Relaxed crystal structures

Sc4ZrO2N4 (C2/m), relaxed in r2SCAN:
{"group": "C2/m", "cell": {"a": 16.276, "b": 3.182, "c": 5.483, "beta": 107.87}, "sites": [["Zr", "2d", 0, 0.5, 0.5], ["Sc", "4i", 0.1706, 0, 0.5148], ["Sc", "4i", 0.6603, 0, 0.0091], ["O", "4i", 0.5981, 0, 0.3041], ["N", "4i", 0.082, 0, 0.7357], ["N", "4i", 0.2454, 0, 0.2386]]}

Sc4ZrO2N4 (C2/m), relaxed in r2SCAN:
{"group": "C2/m", "cell": {"a": 5.577, "b": 9.464, "c": 5.501, "beta": 110.16}, "sites": [["Zr", "2d", 0, 0.5, 0.5], ["Sc", "4g", 0, 0.3203, 0], ["Sc", "4h", 0, 0.166, 0.5], ["O", "4i", 0.7302, 0, 0.2694], ["N", "8j", 0.2719, 0.177, 0.2614]]}

Sc10ZrO2N10 (C2/m), relaxed in r2SCAN:
{"group": "C2/m", "cell": {"a": 31.444, "b": 3.18, "c": 5.499, "beta": 99.1}, "sites": [["Zr", "2d", 0, 0.5, 0.5], ["Sc", "4i", 0.0853, 0, 0.4353], ["Sc", "4i", 0.5792, 0, 0.9371], ["Sc", "4i", 0.1656, 0, 0.8425], ["Sc", "4i", 0.667, 0, 0.3411], ["Sc", "4i", 0.2501, 0, 0.2493], ["O", "4i", 0.5486, 0, 0.2573], ["N", "4i", 0.0408, 0, 0.6992], ["N", "4i", 0.1232, 0, 0.1307], ["N", "4i", 0.6257, 0, 0.6408], ["N", "4i", 0.2079, 0, 0.5429], ["N", "4i", 0.7085, 0, 0.048]]}

Sc9O3N7 (Cm), relaxed in r2SCAN:
{"group": "Cm", "cell": {"a": 27.101, "b": 3.171, "c": 5.491, "beta": 108.49}, "sites": [["Sc", "2a", 0.502, 0, 0.51], ["Sc", "2a", 0.0998, 0, 0.5106], ["Sc", "2a", 0.8979, 0, 0.4772], ["Sc", "2a", 0.5928, 0, 0.0081], ["Sc", "2a", 0.404, 0, 0.9762], ["Sc", "2a", 0.1973, 0, -0.0035], ["Sc", "2a", 0.8, 0, 0.9879], ["Sc", "2a", 0.6986, 0, 0.4972], ["Sc", "2a", 0.2985, 0, 0.4865], ["O", "2a", 0.5564, 0, 0.2978], ["O", "2a", 0.4408, 0, 0.6884], ["O", "2a", 0.948, 0, 0.2473], ["N", "2a", 0.048, 0, 0.7345], ["N", "2a", 0.1472, 0, 0.2456], ["N", "2a", 0.853, 0, 0.7449], ["N", "2a", 0.6505, 0, 0.7576], ["N", "2a", 0.3497, 0, 0.2278], ["N", "2a", 0.2496, 0, 0.7393], ["N", "2a", 0.7505, 0, 0.2484]]}
